Relaxed structures from a DFT study of Cr in place of Al at the 180° domain wall on (11-20) in wurtzite AlN

They can include metastable forms and reference structures, such as a clean host or a free molecule. Learned potentials proposed many of the starting structures, and made any amorphous part.

The defect with the wall at one place (Al119CrN120, net moment 3 μB), relaxed in r2SCAN+rVV10:
240
Lattice="9.9454 0 0 0 10.7515 0 -0.0003 2.6871 23.3518" pbc="T T T"
N 2.796 2.967 0.82
Al 4.711 2.979 0.825
N 7.767 2.968 0.821
Al 9.682 2.98 0.829
N 0.31 4.743 0.819
Al 2.225 4.73 0.824
N 5.281 4.743 0.818
Al 7.196 4.731 0.824
N 2.796 8.342 0.818
N 7.768 8.343 0.818
Al 4.711 8.355 0.823
Al 9.683 8.355 0.824
N 0.31 10.118 0.82
Al 2.225 10.106 0.824
N 5.282 10.118 0.818
Al 7.197 10.107 0.824
N 2.807 0.275 2.349
Al 4.697 0.273 2.345
N 7.779 0.276 2.349
Al 9.67 0.274 2.345
Al 2.211 2.061 2.346
Al 7.183 2.061 2.346
Al 4.697 5.649 2.344
Al 9.67 5.65 2.344
N 2.807 5.651 2.348
N 7.779 5.652 2.349
N 0.32 7.435 2.349
Al 2.211 7.437 2.344
N 5.293 7.435 2.349
Al 7.183 7.437 2.344
N 0.32 2.059 2.352
N 5.293 2.059 2.35
N 2.802 2.958 3.899
Al 4.699 2.961 3.899
N 7.775 2.959 3.899
Al 9.672 2.961 3.899
N 0.316 4.752 3.896
Al 2.213 4.75 3.897
N 5.289 4.752 3.897
Al 7.186 4.75 3.897
N 2.802 8.334 3.897
Al 4.699 8.336 3.898
N 7.775 8.335 3.897
Al 9.672 8.337 3.897
N 0.315 10.128 3.899
Al 2.213 10.126 3.898
N 5.288 10.128 3.899
Al 7.186 10.126 3.899
N 0.32 2.059 5.447
N 5.293 2.059 5.448
N 2.808 5.652 5.444
N 7.779 5.652 5.446
Al 9.669 5.65 5.447
N 0.32 7.436 5.446
N 5.293 7.436 5.447
N 2.807 11.027 5.447
N 7.779 11.028 5.448
Al 2.211 2.061 5.452
Al 7.183 2.062 5.453
Al 4.697 5.65 5.45
Al 2.211 7.437 5.451
Al 7.183 7.438 5.451
Al 4.697 11.025 5.452
Al 9.67 11.026 5.452
N 2.796 2.966 6.979
Al 4.711 2.979 6.974
N 7.768 2.969 6.979
Al 9.683 2.981 6.972
N 0.312 4.742 6.968
Al 2.227 4.73 6.968
N 5.28 4.743 6.977
Al 7.196 4.732 6.972
N 2.796 8.343 6.978
N 7.767 8.345 6.977
Al 4.711 8.356 6.973
Al 9.682 8.357 6.97
N 0.31 10.12 6.977
Al 2.224 10.107 6.973
N 5.281 10.12 6.979
Al 7.196 10.108 6.974
Al 2.897 2.042 8.614
Al 7.87 2.044 8.614
N 4.812 2.055 8.61
N 9.785 2.055 8.606
Al 0.412 5.67 8.598
N 2.328 5.655 8.603
Al 5.383 5.668 8.612
N 7.296 5.658 8.605
Al 2.897 7.419 8.612
N 4.812 7.432 8.609
Al 7.869 7.42 8.612
N 9.785 7.433 8.603
Al 0.411 11.044 8.612
N 2.326 11.03 8.609
Al 5.383 11.043 8.615
N 7.298 11.032 8.609
Al 0.423 2.964 10.13
N 2.314 2.962 10.14
Al 5.398 2.962 10.136
N 7.289 2.964 10.141
Al 2.912 4.747 10.128
N 4.801 4.746 10.138
N 9.774 4.75 10.113
Al 7.885 4.751 10.129
Al 0.424 8.339 10.128
N 2.314 8.339 10.139
Al 5.397 8.338 10.135
N 7.287 8.34 10.139
Al 2.911 10.124 10.135
N 4.801 10.123 10.142
Al 7.883 10.125 10.135
N 9.773 10.123 10.136
Al 2.909 2.06 11.69
N 4.806 2.063 11.691
Al 7.88 2.059 11.69
N 9.777 2.054 11.68
N 2.326 5.647 11.681
Al 5.387 5.649 11.689
Al 0.43 5.654 11.658
N 7.282 5.651 11.681
Al 2.908 7.439 11.69
N 4.803 7.441 11.69
Al 7.878 7.44 11.69
N 9.776 7.443 11.68
Al 0.422 11.019 11.687
N 2.32 11.02 11.69
Al 5.393 11.022 11.694
N 7.29 11.02 11.691
N 9.764 4.723 13.14
Al 0.426 2.944 13.227
N 2.321 2.955 13.242
Al 5.391 2.955 13.245
N 7.289 2.954 13.243
Al 7.872 4.744 13.218
Al 2.901 4.75 13.236
N 4.808 4.751 13.246
Al 0.425 8.336 13.231
N 2.321 8.333 13.243
Al 5.388 8.334 13.243
N 7.284 8.335 13.241
Al 2.906 10.127 13.245
N 4.804 10.127 13.246
Al 7.88 10.127 13.243
N 9.778 10.131 13.24
Al 2.906 2.061 14.799
N 4.804 2.061 14.799
Al 7.881 2.064 14.799
N 9.781 2.07 14.799
Cr 0.347 5.616 14.804
N 2.325 5.635 14.8
Al 5.404 5.642 14.8
N 7.33 5.638 14.8
Al 2.898 7.434 14.797
N 4.807 7.431 14.798
Al 7.869 7.452 14.797
N 9.761 7.496 14.792
Al 0.419 11.02 14.798
N 2.317 11.021 14.799
Al 5.395 11.021 14.799
N 7.294 11.021 14.799
Al 0.427 2.938 16.374
N 2.322 2.952 16.357
Al 5.39 2.954 16.353
N 7.288 2.95 16.355
Al 2.902 4.747 16.361
N 4.809 4.75 16.352
Al 7.873 4.739 16.382
Al 0.424 8.334 16.361
N 2.321 8.331 16.353
Al 5.388 8.333 16.353
N 7.286 8.333 16.355
Al 2.906 10.125 16.351
N 4.804 10.126 16.351
Al 7.88 10.125 16.353
N 9.778 10.128 16.355
N 9.762 4.71 16.466
N 4.805 2.06 17.907
Al 0.429 5.647 17.945
N 2.325 5.645 17.916
Al 5.387 5.646 17.911
N 7.282 5.649 17.917
Al 2.907 7.438 17.908
N 4.803 7.439 17.906
Al 7.878 7.438 17.908
N 9.777 7.437 17.913
Al 0.422 11.013 17.912
N 2.32 11.017 17.906
Al 5.393 11.019 17.905
N 7.29 11.018 17.906
Al 2.908 12.809 17.91
Al 7.88 12.809 17.91
N 9.777 12.798 17.919
Al 0.419 2.958 19.463
N 2.318 2.955 19.46
Al 5.396 2.957 19.457
N 7.293 2.957 19.459
Al 2.909 4.746 19.465
N 4.805 4.748 19.462
Al 7.882 4.75 19.465
N 9.779 4.75 19.49
Al 0.42 8.333 19.463
N 2.318 8.332 19.46
Al 5.394 8.333 19.457
N 7.291 8.332 19.46
Al 2.908 10.123 19.457
N 4.805 10.125 19.458
Al 7.88 10.123 19.458
N 9.777 10.122 19.463
Al 0.426 5.649 21.031
N 2.317 5.649 21.015
Al 5.397 5.648 21.016
N 7.286 5.65 21.014
Al 2.911 7.435 21.015
N 4.801 7.433 21.008
Al 7.883 7.435 21.015
N 9.774 7.434 21.014
Al 0.424 11.023 21.015
N 2.315 11.024 21.008
Al 5.397 11.024 21.012
N 7.287 11.025 21.008
Al 2.911 12.81 21.014
N 4.801 12.809 21.008
Al 7.884 12.81 21.015
N 9.774 12.807 21.013
Al 0.411 2.977 22.538
N 2.326 2.965 22.541
Al 5.384 2.978 22.535
N 7.298 2.966 22.54
Al 2.898 4.728 22.538
N 4.813 4.741 22.542
Al 7.87 4.729 22.539
N 2.326 8.342 22.54
N 7.298 8.343 22.54
Al 0.411 8.355 22.537
Al 5.383 8.354 22.534
Al 2.897 10.105 22.535
N 4.812 10.118 22.539
Al 7.87 10.106 22.535
N 9.785 10.118 22.541
N 9.785 4.74 22.552

The defect with the wall at one place (Al119CrN120, net moment 3 μB), relaxed in r2SCAN+rVV10:
240
Lattice="9.9454 0 0 0 10.7515 0 -0.0003 2.6871 23.3518" pbc="T T T"
N 2.801 2.961 0.817
Al 4.716 2.974 0.822
N 7.774 2.96 0.817
Al 9.689 2.971 0.82
N 0.315 4.734 0.81
Al 2.229 4.725 0.82
N 5.287 4.738 0.816
Al 7.203 4.724 0.82
N 2.804 8.339 0.813
N 7.772 8.337 0.81
Al 9.688 8.35 0.806
Al 4.717 8.351 0.819
N 0.315 10.112 0.814
Al 2.23 10.101 0.821
N 5.287 10.115 0.817
Al 7.202 10.101 0.821
N 0.326 2.045 2.344
Al 2.217 2.053 2.343
N 5.298 2.053 2.348
Al 7.188 2.052 2.342
N 2.811 5.645 2.347
Al 4.701 5.644 2.342
N 7.786 5.644 2.346
Al 9.677 5.64 2.337
N 0.327 7.427 2.321
Al 2.216 7.431 2.336
N 5.298 7.429 2.346
Al 7.188 7.429 2.336
Al 4.702 11.019 2.344
N 7.785 11.018 2.349
Al 9.676 11.014 2.343
N 2.811 11.019 2.35
N 2.81 2.95 3.897
N 7.778 2.948 3.896
Al 9.676 2.943 3.892
Al 4.706 2.953 3.9
N 0.322 4.722 3.88
Al 2.218 4.739 3.897
N 5.294 4.745 3.895
Al 7.19 4.741 3.894
N 2.814 8.33 3.89
Al 4.71 8.331 3.897
N 7.777 8.327 3.89
Al 9.672 8.32 3.867
N 0.319 10.116 3.904
Al 2.22 10.12 3.903
N 5.295 10.124 3.9
Al 7.192 10.121 3.901
N 0.339 7.36 5.348
N 0.322 2.066 5.45
N 2.818 5.631 5.449
Al 4.712 5.638 5.45
N 7.775 5.634 5.445
Al 9.671 5.61 5.429
Al 2.227 7.416 5.425
Al 7.198 7.43 5.444
Al 2.22 2.062 5.452
N 5.295 2.061 5.454
Al 7.192 2.062 5.453
N 5.292 7.436 5.453
N 2.811 11.021 5.452
Al 4.709 11.02 5.452
N 7.779 11.021 5.453
Al 9.674 11.032 5.451
N 2.807 2.956 7.007
Al 4.705 2.958 7.006
N 7.783 2.957 7.006
Al 9.682 2.956 7.01
Al 2.221 4.749 7.005
N 5.296 4.749 7.006
Al 7.193 4.749 7.005
N 0.322 4.75 7.002
N 2.77 8.333 6.997
Al 4.696 8.334 7.002
N 7.775 8.334 6.996
Cr 9.753 8.332 6.977
Al 2.228 10.148 7.015
N 5.292 10.124 7.007
Al 7.199 10.13 7.011
N 0.336 10.215 7.038
N 0.322 2.082 8.574
Al 2.219 2.068 8.564
N 5.296 2.068 8.56
Al 7.192 2.07 8.561
N 2.813 5.646 8.557
Al 4.711 5.647 8.557
N 7.78 5.649 8.556
Al 9.676 5.642 8.558
N 0.338 7.424 8.622
Al 2.23 7.436 8.574
N 5.293 7.443 8.554
Al 7.201 7.444 8.558
N 2.819 11.029 8.568
Al 4.713 11.027 8.563
N 7.775 11.03 8.565
Al 9.67 11.044 8.584
N 2.811 2.964 10.114
Al 4.707 2.963 10.113
N 7.78 2.966 10.114
Al 9.678 2.97 10.121
N 0.323 4.758 10.116
Al 2.221 4.755 10.113
N 5.296 4.756 10.111
Al 7.193 4.757 10.113
N 2.817 8.342 10.116
Al 4.713 8.339 10.113
N 7.778 8.341 10.114
Al 9.674 8.351 10.127
N 0.325 10.138 10.123
Al 2.222 10.133 10.117
N 5.297 10.131 10.115
Al 7.192 10.132 10.116
N 0.323 2.071 11.67
Al 2.22 2.068 11.664
N 5.295 2.068 11.665
Al 7.192 2.068 11.664
N 2.808 5.652 11.664
Al 4.706 5.652 11.662
N 7.782 5.652 11.664
Al 9.68 5.658 11.664
N 0.322 7.449 11.676
Al 2.219 7.445 11.665
N 5.296 7.443 11.665
Al 7.193 7.443 11.665
N 2.809 11.028 11.668
Al 4.706 11.028 11.664
N 7.782 11.028 11.667
Al 9.68 11.031 11.671
N 2.813 2.968 13.215
Al 4.703 2.966 13.219
N 7.785 2.967 13.215
Al 9.676 2.968 13.222
N 0.326 4.753 13.214
Al 2.216 4.753 13.218
N 5.299 4.751 13.213
Al 7.19 4.753 13.218
N 2.813 8.343 13.216
Al 4.703 8.341 13.219
N 7.785 8.343 13.216
Al 9.675 8.343 13.226
N 0.327 10.128 13.219
Al 2.217 10.129 13.221
N 5.299 10.127 13.214
Al 7.189 10.129 13.22
Al 2.231 2.047 14.741
Al 7.203 2.046 14.74
N 0.315 2.059 14.747
N 5.288 2.058 14.745
N 2.802 5.658 14.745
Al 4.717 5.67 14.74
N 7.774 5.658 14.745
Al 9.689 5.671 14.741
N 0.315 7.434 14.749
Al 2.23 7.422 14.741
N 5.288 7.433 14.745
Al 7.202 7.421 14.741
N 2.802 11.035 14.747
Al 4.717 11.046 14.741
N 7.774 11.034 14.747
Al 9.689 11.048 14.743
Al 0.417 2.982 16.382
N 2.332 2.969 16.377
Al 5.389 2.981 16.381
N 7.304 2.969 16.376
Al 2.904 4.732 16.38
N 4.818 4.744 16.375
Al 7.876 4.732 16.38
N 9.791 4.744 16.376
N 2.333 8.345 16.377
N 7.304 8.344 16.377
Al 0.417 8.357 16.383
Al 5.389 8.356 16.381
Al 2.904 10.108 16.381
N 4.819 10.12 16.375
Al 7.875 10.107 16.381
N 9.79 10.12 16.376
Al 2.917 2.061 17.903
Al 7.889 2.061 17.902
Al 0.43 5.649 17.903
Al 5.403 5.649 17.902
N 2.321 5.651 17.907
N 7.293 5.651 17.907
Al 2.917 7.437 17.903
N 4.807 7.434 17.907
Al 7.889 7.436 17.902
N 9.78 7.434 17.907
Al 0.43 11.025 17.902
N 2.321 11.027 17.907
Al 5.403 11.025 17.902
N 7.293 11.027 17.907
N 4.807 12.811 17.907
N 9.78 12.811 17.907
Al 0.428 2.959 19.456
N 2.325 2.957 19.457
Al 5.4 2.959 19.457
N 7.298 2.957 19.457
Al 2.914 4.748 19.456
Al 7.887 4.748 19.456
N 4.811 4.75 19.456
N 9.784 4.75 19.456
Al 0.428 8.334 19.456
N 2.325 8.332 19.457
Al 5.4 8.334 19.456
N 7.298 8.332 19.457
Al 2.914 10.124 19.456
N 4.811 10.126 19.455
Al 7.887 10.124 19.455
N 9.784 10.126 19.454
Al 0.43 5.646 21.01
N 2.321 5.648 21.007
Al 5.402 5.646 21.011
N 7.293 5.647 21.006
Al 2.916 7.434 21.01
N 4.807 7.431 21.005
Al 7.889 7.433 21.009
N 9.78 7.431 21.004
Al 0.43 11.022 21.007
N 2.321 11.024 21.005
Al 5.402 11.022 21.009
N 7.292 11.024 21.003
Al 2.916 12.81 21.01
N 4.807 12.808 21.006
Al 7.889 12.809 21.01
N 9.78 12.807 21.005
Al 0.417 2.975 22.532
N 2.332 2.963 22.538
Al 5.389 2.975 22.533
N 7.304 2.962 22.538
Al 2.903 4.727 22.532
N 4.818 4.739 22.537
Al 7.875 4.726 22.531
N 9.79 4.737 22.535
Al 0.416 8.35 22.53
N 2.332 8.339 22.537
Al 5.389 8.35 22.532
N 7.303 8.337 22.537
Al 2.904 10.102 22.53
N 4.819 10.114 22.536
Al 7.873 10.1 22.527
N 9.787 10.112 22.528

The defect with the wall at one place (Al119CrN120, net moment 3 μB), relaxed in r2SCAN+rVV10:
240
Lattice="9.9454 0 0 0 10.7515 0 -0.0003 2.6871 23.3518" pbc="T T T"
N 2.796 2.967 0.815
Al 4.711 2.979 0.82
N 7.768 2.967 0.815
Al 9.683 2.98 0.82
N 0.31 4.742 0.816
Al 2.225 4.73 0.821
N 5.282 4.742 0.816
Al 7.197 4.731 0.821
N 2.796 8.342 0.816
N 7.768 8.343 0.817
Al 4.711 8.354 0.821
Al 9.683 8.355 0.822
N 0.31 10.118 0.813
Al 2.225 10.106 0.819
N 5.282 10.118 0.814
Al 7.197 10.106 0.82
N 2.808 0.275 2.343
Al 4.698 0.273 2.341
N 7.779 0.275 2.345
Al 9.67 0.273 2.337
N 0.321 2.059 2.344
Al 2.211 2.06 2.341
N 5.293 2.058 2.346
Al 7.184 2.061 2.341
Al 4.698 5.648 2.342
Al 9.67 5.649 2.342
N 2.807 5.65 2.347
N 7.779 5.651 2.347
N 0.321 7.433 2.346
Al 2.211 7.435 2.342
N 5.293 7.434 2.347
Al 7.184 7.436 2.343
N 2.802 2.957 3.894
Al 4.7 2.959 3.896
N 7.775 2.958 3.895
Al 9.672 2.96 3.893
Al 2.213 4.748 3.895
Al 7.186 4.75 3.897
N 0.316 4.751 3.895
N 5.289 4.751 3.896
N 2.802 8.332 3.896
Al 4.7 8.334 3.896
N 7.776 8.333 3.896
Al 9.673 8.335 3.894
N 0.316 10.126 3.886
Al 2.213 10.124 3.891
N 5.29 10.126 3.893
Al 7.186 10.124 3.893
N 0.32 2.058 5.441
Al 2.211 2.058 5.447
N 5.293 2.058 5.445
Al 7.183 2.06 5.449
N 2.807 5.648 5.445
Al 9.67 5.648 5.449
N 7.779 5.65 5.447
N 0.32 7.432 5.443
Al 2.21 7.433 5.448
N 5.295 7.433 5.445
N 2.811 11.026 5.436
Al 4.698 11.024 5.445
N 7.778 11.026 5.443
Al 9.671 11.023 5.436
Al 4.697 5.648 5.45
Al 7.185 7.437 5.451
N 0.323 10.116 6.947
N 2.795 2.963 6.975
Al 4.71 2.977 6.972
N 7.766 2.967 6.976
Al 9.681 2.977 6.966
N 0.311 4.737 6.973
Al 2.226 4.726 6.97
N 5.28 4.741 6.978
Al 7.195 4.729 6.972
N 2.797 8.335 6.975
N 7.768 8.346 6.979
Al 4.711 8.35 6.972
Al 9.685 8.357 6.969
Al 2.234 10.101 6.959
N 5.276 10.116 6.974
Al 7.191 10.108 6.969
Al 2.897 2.041 8.612
Al 7.867 2.043 8.612
N 4.809 2.057 8.61
N 9.784 2.054 8.602
N 2.328 5.647 8.608
Al 0.412 5.656 8.609
Al 5.382 5.662 8.616
N 7.296 5.65 8.61
Al 2.899 7.411 8.611
N 4.812 7.427 8.609
Al 7.87 7.413 8.61
N 9.784 7.412 8.595
Al 0.421 11.046 8.575
N 2.336 11.026 8.595
Al 5.372 11.043 8.61
N 7.281 11.038 8.601
N 9.755 10.083 10.024
Al 0.427 2.96 10.129
N 2.316 2.957 10.143
Al 5.392 2.959 10.138
N 7.282 2.962 10.14
Al 2.909 4.745 10.139
N 4.8 4.745 10.146
Al 7.883 4.747 10.137
N 9.774 4.748 10.14
Al 0.429 8.317 10.114
N 2.317 8.33 10.138
Al 5.394 8.331 10.137
N 7.284 8.33 10.14
Al 2.905 10.119 10.128
N 4.803 10.121 10.144
Al 7.875 10.114 10.106
Al 2.898 2.055 11.697
N 4.807 2.055 11.695
Al 7.869 2.075 11.697
N 9.761 2.118 11.698
Al 0.419 5.645 11.697
N 2.317 5.643 11.694
Al 5.395 5.645 11.697
N 7.294 5.645 11.695
Al 2.906 7.436 11.696
N 4.805 7.437 11.695
Al 7.881 7.439 11.696
N 9.782 7.447 11.693
Cr 0.346 10.989 11.69
N 2.324 11.008 11.693
Al 5.404 11.016 11.696
N 7.331 11.012 11.693
Al 5.388 2.957 13.25
Al 2.906 4.75 13.248
N 4.804 4.75 13.248
Al 7.88 4.75 13.25
Al 5.391 8.33 13.249
N 4.809 10.126 13.248
Al 0.425 2.958 13.261
N 2.321 2.956 13.25
N 7.285 2.958 13.253
N 9.778 4.754 13.253
Al 0.426 8.318 13.266
N 2.322 8.329 13.251
N 7.289 8.329 13.251
Al 2.901 10.125 13.257
Al 7.872 10.119 13.275
N 9.765 10.097 13.354
Al 2.908 2.063 14.805
N 4.803 2.064 14.803
Al 7.878 2.063 14.805
N 9.777 2.065 14.812
Al 0.422 5.641 14.808
N 2.32 5.644 14.802
Al 5.393 5.644 14.801
N 7.29 5.644 14.802
Al 2.909 7.435 14.806
N 4.806 7.437 14.803
Al 7.88 7.435 14.805
N 9.777 7.428 14.813
Al 0.43 11.028 14.838
N 2.326 11.022 14.812
Al 5.387 11.023 14.807
N 7.282 11.026 14.812
Al 0.42 2.96 16.362
N 2.318 2.959 16.356
Al 5.394 2.958 16.355
N 7.291 2.959 16.357
Al 2.908 4.749 16.355
N 9.777 4.749 16.359
N 4.805 4.75 16.354
Al 7.88 4.75 16.355
Al 0.419 8.336 16.36
N 2.318 8.334 16.355
Al 5.395 8.334 16.355
N 7.293 8.335 16.354
Al 2.909 10.124 16.362
N 4.805 10.124 16.358
Al 7.882 10.128 16.361
N 9.779 10.128 16.383
Al 2.908 2.063 17.908
N 4.805 2.062 17.906
Al 7.88 2.063 17.909
N 9.778 2.063 17.912
Al 0.421 5.647 17.909
N 2.319 5.646 17.906
Al 5.394 5.646 17.906
N 7.291 5.647 17.906
Al 2.907 7.438 17.907
N 4.805 7.438 17.906
Al 7.881 7.439 17.907
N 9.778 7.437 17.91
Al 0.422 11.023 17.923
N 2.321 11.023 17.912
Al 5.394 11.022 17.909
N 7.29 11.023 17.911
Al 0.422 2.961 19.459
N 2.32 2.959 19.459
Al 5.394 2.959 19.456
N 7.292 2.959 19.459
Al 2.908 4.75 19.456
N 4.806 4.751 19.457
Al 7.881 4.75 19.456
N 9.778 4.751 19.459
Al 0.422 8.335 19.459
N 2.32 8.334 19.459
Al 5.395 8.334 19.456
N 7.292 8.334 19.458
Al 2.909 10.125 19.459
N 4.806 10.126 19.46
Al 7.881 10.126 19.459
N 9.778 10.126 19.468
Al 0.425 5.649 21.012
Al 5.398 5.649 21.011
N 2.315 5.65 21.006
N 7.288 5.651 21.006
Al 2.911 7.436 21.012
N 4.802 7.434 21.006
Al 7.884 7.436 21.012
N 9.774 7.434 21.008
Al 0.425 11.025 21.017
N 2.316 11.026 21.009
Al 5.398 11.024 21.013
N 7.287 11.026 21.009
Al 2.912 12.812 21.012
N 4.802 12.81 21.006
Al 7.884 12.812 21.012
N 9.774 12.81 21.008
Al 0.411 2.979 22.532
N 2.326 2.967 22.537
Al 5.384 2.979 22.532
N 7.298 2.967 22.537
Al 2.898 4.73 22.532
N 4.813 4.742 22.537
Al 7.87 4.73 22.532
N 9.785 4.742 22.537
N 2.326 8.342 22.538
N 7.299 8.342 22.538
Al 0.411 8.354 22.533
Al 5.384 8.354 22.532
Al 2.898 10.105 22.534
N 4.813 10.117 22.538
Al 7.87 10.105 22.534
N 9.785 10.117 22.541

The defect with the wall at one place (Al119CrN120, net moment 3 μB), relaxed in r2SCAN+rVV10:
240
Lattice="9.9454 0 0 0 10.7515 0 -0.0003 2.6871 23.3518" pbc="T T T"
N 2.796 2.965 0.817
Al 4.711 2.977 0.822
N 7.768 2.965 0.817
Al 9.683 2.977 0.822
N 0.309 4.74 0.815
Al 2.224 4.728 0.821
N 5.282 4.741 0.815
Al 7.197 4.729 0.821
N 2.796 8.341 0.816
N 7.768 8.341 0.816
Al 4.711 8.353 0.821
Al 9.683 8.353 0.821
N 0.309 10.116 0.814
Al 2.224 10.104 0.82
N 5.282 10.116 0.815
Al 7.197 10.104 0.82
N 2.807 0.272 2.346
Al 4.697 0.27 2.342
N 7.779 0.272 2.346
Al 9.669 0.27 2.339
N 0.32 2.056 2.347
Al 2.211 2.057 2.342
N 5.293 2.056 2.348
Al 7.183 2.057 2.342
N 2.807 5.647 2.348
Al 4.697 5.646 2.342
N 7.779 5.647 2.348
Al 9.67 5.646 2.342
N 0.32 7.431 2.346
Al 2.211 7.432 2.341
N 5.293 7.431 2.346
Al 7.183 7.433 2.342
N 2.802 2.954 3.897
Al 4.7 2.955 3.899
N 7.775 2.954 3.897
Al 9.673 2.954 3.899
N 0.316 4.746 3.895
Al 2.214 4.745 3.898
N 5.289 4.747 3.896
Al 7.187 4.746 3.899
N 2.803 8.329 3.895
Al 4.701 8.33 3.898
N 7.775 8.33 3.897
Al 9.673 8.329 3.897
N 0.317 10.121 3.89
Al 2.214 10.121 3.897
N 5.288 10.122 3.895
Al 7.186 10.121 3.897
N 0.315 2.056 5.449
Al 2.213 2.056 5.446
N 5.289 2.058 5.45
Al 7.186 2.057 5.447
N 2.802 5.64 5.449
Al 4.7 5.641 5.447
N 7.776 5.64 5.449
Al 9.674 5.639 5.445
N 0.315 7.432 5.446
Al 2.213 7.432 5.444
N 5.29 7.433 5.448
Al 7.189 7.433 5.447
N 2.803 11.017 5.446
Al 4.7 11.018 5.445
N 7.774 11.017 5.446
Al 9.672 11.016 5.437
N 2.805 2.952 7
Al 4.696 2.954 7.004
N 7.779 2.955 7
Al 9.67 2.95 7.005
N 0.32 4.733 6.995
Al 2.211 4.738 7.003
N 5.293 4.739 6.997
Al 7.183 4.741 7.002
N 2.809 8.332 6.993
Al 4.697 8.332 7
N 7.78 8.333 7.001
Al 9.673 8.328 7.003
N 0.322 10.115 6.982
Al 2.212 10.117 6.999
N 5.292 10.118 6.998
Al 7.181 10.118 6.998
N 0.307 2.045 8.541
Al 2.225 2.034 8.53
Al 7.194 2.041 8.528
N 5.279 2.051 8.534
N 2.802 5.641 8.527
N 7.766 5.649 8.528
Al 4.713 5.658 8.525
Al 9.682 5.657 8.516
N 0.325 7.405 8.513
Al 2.235 7.404 8.515
N 5.277 7.425 8.528
Al 7.191 7.411 8.525
N 2.795 11.021 8.529
Al 4.71 11.037 8.526
N 7.763 11.027 8.525
Al 9.678 11.03 8.501
N 9.771 10.032 10.082
Al 7.862 10.083 10.148
Al 0.418 3 10.167
N 2.33 2.967 10.162
Al 5.381 2.978 10.169
N 7.295 2.968 10.162
Al 2.9 4.731 10.17
N 4.814 4.742 10.166
Al 7.871 4.732 10.169
N 9.785 4.754 10.158
Al 0.424 8.308 10.156
N 2.337 8.324 10.155
Al 5.373 8.345 10.168
N 7.284 8.328 10.166
Al 2.893 10.093 10.163
N 4.816 10.116 10.164
Al 2.907 2.067 11.697
N 4.805 2.058 11.699
Al 7.878 2.086 11.7
N 9.761 2.166 11.726
Al 0.422 5.643 11.699
N 2.314 5.646 11.698
Al 5.399 5.646 11.695
N 7.289 5.646 11.699
Al 2.912 7.431 11.693
N 4.8 7.43 11.7
Al 7.882 7.433 11.693
N 9.773 7.427 11.696
Cr 0.36 11.033 11.66
N 2.326 11.029 11.687
Al 5.407 11.025 11.688
N 7.323 11.028 11.688
Al 0.424 8.327 13.246
N 2.321 8.333 13.245
Al 5.389 8.334 13.249
N 7.286 8.33 13.247
Al 2.901 10.127 13.247
N 4.808 10.13 13.242
Al 0.43 2.986 13.273
N 2.326 2.966 13.254
Al 5.388 2.962 13.255
N 7.282 2.964 13.257
Al 2.91 4.757 13.254
N 4.805 4.755 13.25
Al 7.882 4.754 13.257
N 9.778 4.772 13.266
Al 7.87 10.12 13.26
N 9.76 10.102 13.293
Al 2.908 2.066 14.804
N 4.803 2.065 14.804
Al 7.878 2.067 14.804
N 9.776 2.071 14.809
Al 5.393 5.65 14.803
Al 0.422 5.657 14.812
N 2.32 5.652 14.805
N 7.289 5.651 14.805
Al 2.907 7.443 14.802
N 4.804 7.442 14.802
Al 7.88 7.441 14.802
N 9.777 7.443 14.806
Al 0.424 11.033 14.805
N 2.321 11.025 14.8
Al 5.389 11.025 14.801
N 7.285 11.027 14.803
Al 0.42 2.964 16.36
N 2.318 2.962 16.355
Al 5.394 2.961 16.355
N 7.291 2.962 16.356
Al 2.908 4.753 16.355
N 4.805 4.753 16.354
Al 7.879 4.754 16.355
N 9.777 4.755 16.359
Al 0.419 8.342 16.354
N 2.318 8.339 16.353
Al 5.394 8.338 16.353
N 7.291 8.339 16.353
Al 2.906 10.129 16.353
N 4.803 10.129 16.353
Al 7.88 10.131 16.354
N 9.778 10.134 16.358
Al 2.907 2.065 17.906
N 4.804 2.064 17.905
Al 7.879 2.065 17.907
N 9.777 2.065 17.909
N 2.318 5.65 17.906
Al 5.393 5.649 17.906
Al 0.42 5.651 17.909
N 7.291 5.65 17.907
Al 2.907 7.442 17.905
N 4.805 7.441 17.904
Al 7.88 7.442 17.905
N 9.778 7.442 17.905
Al 0.42 11.026 17.909
N 2.319 11.025 17.905
Al 5.393 11.024 17.905
N 7.29 11.025 17.906
Al 0.421 2.962 19.457
N 2.319 2.96 19.458
Al 5.394 2.961 19.455
N 7.291 2.96 19.458
Al 2.908 4.752 19.455
N 4.805 4.752 19.457
Al 7.88 4.752 19.456
N 9.778 4.753 19.459
Al 0.421 8.337 19.455
N 2.319 8.335 19.457
Al 5.394 8.336 19.454
N 7.291 8.335 19.457
Al 2.907 10.127 19.455
N 4.805 10.128 19.456
Al 7.88 10.127 19.455
N 9.778 10.128 19.459
Al 0.424 5.65 21.012
Al 5.397 5.649 21.011
N 2.315 5.651 21.007
N 7.287 5.651 21.007
Al 2.911 7.436 21.011
N 4.801 7.435 21.005
Al 7.883 7.436 21.011
N 9.774 7.435 21.006
Al 0.424 11.025 21.012
N 2.315 11.026 21.006
Al 5.397 11.025 21.011
N 7.287 11.026 21.006
Al 2.911 12.812 21.011
N 4.801 12.81 21.006
Al 7.883 12.812 21.011
N 9.774 12.811 21.007
Al 0.411 2.978 22.532
N 2.326 2.966 22.538
Al 5.383 2.978 22.532
N 7.298 2.966 22.538
Al 2.897 4.729 22.532
N 4.812 4.742 22.537
Al 7.87 4.729 22.532
N 9.785 4.742 22.538
N 2.326 8.341 22.538
N 7.298 8.341 22.538
Al 0.411 8.354 22.532
Al 5.383 8.354 22.532
Al 2.897 10.105 22.531
N 4.812 10.117 22.537
Al 7.869 10.105 22.532
N 9.785 10.117 22.537
